Relaxed structures: C2/m NbAs2(10-1) on I41md NbP(001)

2 cells of NbAs2(10-1) on 5 of NbP(001), with [010] along [010]; the film is strained by −2.1% and −4.9% in the plane and +2.3% along its normal. The learned potential PET-MAD placed the film on the substrate, for up to three pairs of terminations. DFT then relaxed up to 6 Å on each side of the interface, with the rest of the substrate held and the rest of the film rigid, and the same atoms of each slab alone.

The interface (32 As, 41 Nb and 25 P atoms), relaxed in r2SCAN+rVV10:
98
Lattice="3.3343 0 0 0 16.6715 0 0 0 43.2" pbc="T T F"
P 1.668 1.659 7.62
P 1.668 4.993 7.62
P 1.668 8.327 7.62
P 1.668 11.662 7.62
P 1.668 14.996 7.62
Nb 0.003 3.326 8.503
Nb 0.003 6.66 8.503
Nb 0.003 9.994 8.503
Nb 0.003 13.329 8.503
Nb 0.003 16.663 8.503
P 0.002 1.66 10.44
P 0.002 4.994 10.44
P 0.002 8.328 10.44
P 0.002 11.663 10.44
P 0.002 14.997 10.44
Nb 1.668 3.328 11.405
Nb 1.668 6.662 11.405
Nb 1.668 9.997 11.405
Nb 1.668 13.331 11.405
Nb 1.668 16.665 11.405
P 0 0 13.295
P 0 3.334 13.295
P 0 6.669 13.295
P 0 10.003 13.295
P 0 13.337 13.295
Nb 1.667 1.667 14.238
Nb 1.667 5.001 14.238
Nb 1.667 8.336 14.238
Nb 1.667 11.67 14.238
Nb 1.667 15.004 14.238
P 1.666 3.307 16.102
P 1.666 6.694 16.114
P 1.666 0.013 16.155
P 1.666 10.005 16.172
P 1.666 13.331 16.183
Nb 3.333 4.991 16.983
Nb 3.333 1.682 17.111
Nb 3.333 8.326 17.129
Nb 3.333 15.031 17.126
Nb 3.333 11.657 17.162
P 1.666 4.951 18.788
P 1.666 1.762 19.047
P 1.666 8.29 19.035
P 1.666 15.094 19.043
P 1.666 11.585 19.122
Nb 3.333 6.523 19.819
Nb 3.333 3.473 19.914
Nb 3.333 13.357 19.865
Nb 3.333 0.131 20.011
Nb 3.333 9.861 20.103
As 1.665 5.141 21.556
As 1.665 13.529 21.841
As 1.665 0.419 22.08
As 1.665 9.045 22.076
Nb 3.332 7.089 22.776
Nb 3.332 15.281 22.895
Nb 3.332 4.256 23.438
Nb 3.332 12.432 23.505
As 1.665 2.222 23.802
As 1.665 10.495 23.974
As 1.665 5.909 24.601
As 1.665 14.107 24.707
As 3.332 8.162 25.332
As 3.332 16.489 25.31
As 3.332 3.409 25.929
As 3.332 11.707 26.009
Nb 1.664 1.498 26.502
Nb 1.664 9.813 26.565
Nb 1.664 6.966 27.113
Nb 1.664 15.301 27.113
As 3.331 5.039 27.692
As 3.331 13.375 27.692
As 3.332 0.315 28.333
As 3.332 8.651 28.333
As 1.664 2.607 29.042
As 1.664 10.943 29.042
As 1.663 6.215 29.673
As 1.663 14.551 29.673
Nb 3.332 4.293 30.257
Nb 3.332 12.629 30.257
Nb 3.331 1.428 30.839
Nb 3.331 9.764 30.839
As 1.664 7.846 31.394
As 1.664 16.181 31.394
As 1.665 3.106 32.039
As 1.665 11.442 32.039
As 3.332 5.36 32.719
As 3.332 13.696 32.719
As 3.331 0.721 33.476
As 3.331 9.056 33.476
Nb 1.663 7.047 33.919
Nb 1.663 15.382 33.919
Nb 1.665 4.186 34.501
Nb 1.665 12.521 34.501
As 3.332 2.3 35.284
As 3.332 10.636 35.284
As 3.334 5.932 35.685
As 3.334 14.267 35.685

The strained slab of C2/m NbAs2(10-1) alone (32 As and 16 Nb atoms), relaxed in r2SCAN+rVV10:
48
Lattice="3.3343 0 0 0 16.6715 0 0 0 28" pbc="T T F"
As 1.657 5.262 6.981
As 1.657 13.598 6.981
As 1.657 0.544 7.483
As 1.657 8.879 7.483
Nb 3.324 7.02 8.185
Nb 3.324 15.356 8.185
Nb 3.324 4.141 8.749
Nb 3.324 12.477 8.749
As 1.657 2.18 9.23
As 1.657 10.515 9.23
As 1.657 5.825 9.947
As 1.657 14.161 9.946
As 3.324 8.13 10.654
As 3.324 16.465 10.654
As 3.324 3.398 11.297
As 3.324 11.734 11.297
Nb 1.657 1.495 11.852
Nb 1.657 9.831 11.852
Nb 1.657 6.968 12.431
Nb 1.657 15.304 12.431
As 3.324 5.041 13.01
As 3.324 13.377 13.01
As 3.325 0.318 13.65
As 3.325 8.654 13.65
As 1.657 2.61 14.359
As 1.657 10.945 14.359
As 1.656 6.218 14.99
As 1.656 14.554 14.99
Nb 3.324 4.296 15.574
Nb 3.324 12.632 15.574
Nb 3.324 1.431 16.157
Nb 3.324 9.767 16.157
As 1.657 7.848 16.712
As 1.657 16.184 16.712
As 1.658 3.108 17.356
As 1.658 11.444 17.356
As 3.325 5.363 18.037
As 3.325 13.699 18.037
As 3.324 0.723 18.794
As 3.324 9.059 18.794
Nb 1.656 7.049 19.237
Nb 1.656 15.385 19.237
Nb 1.658 4.188 19.819
Nb 1.658 12.524 19.819
As 3.324 2.303 20.601
As 3.324 10.638 20.601
As 3.326 5.934 21.002
As 3.326 14.27 21.002
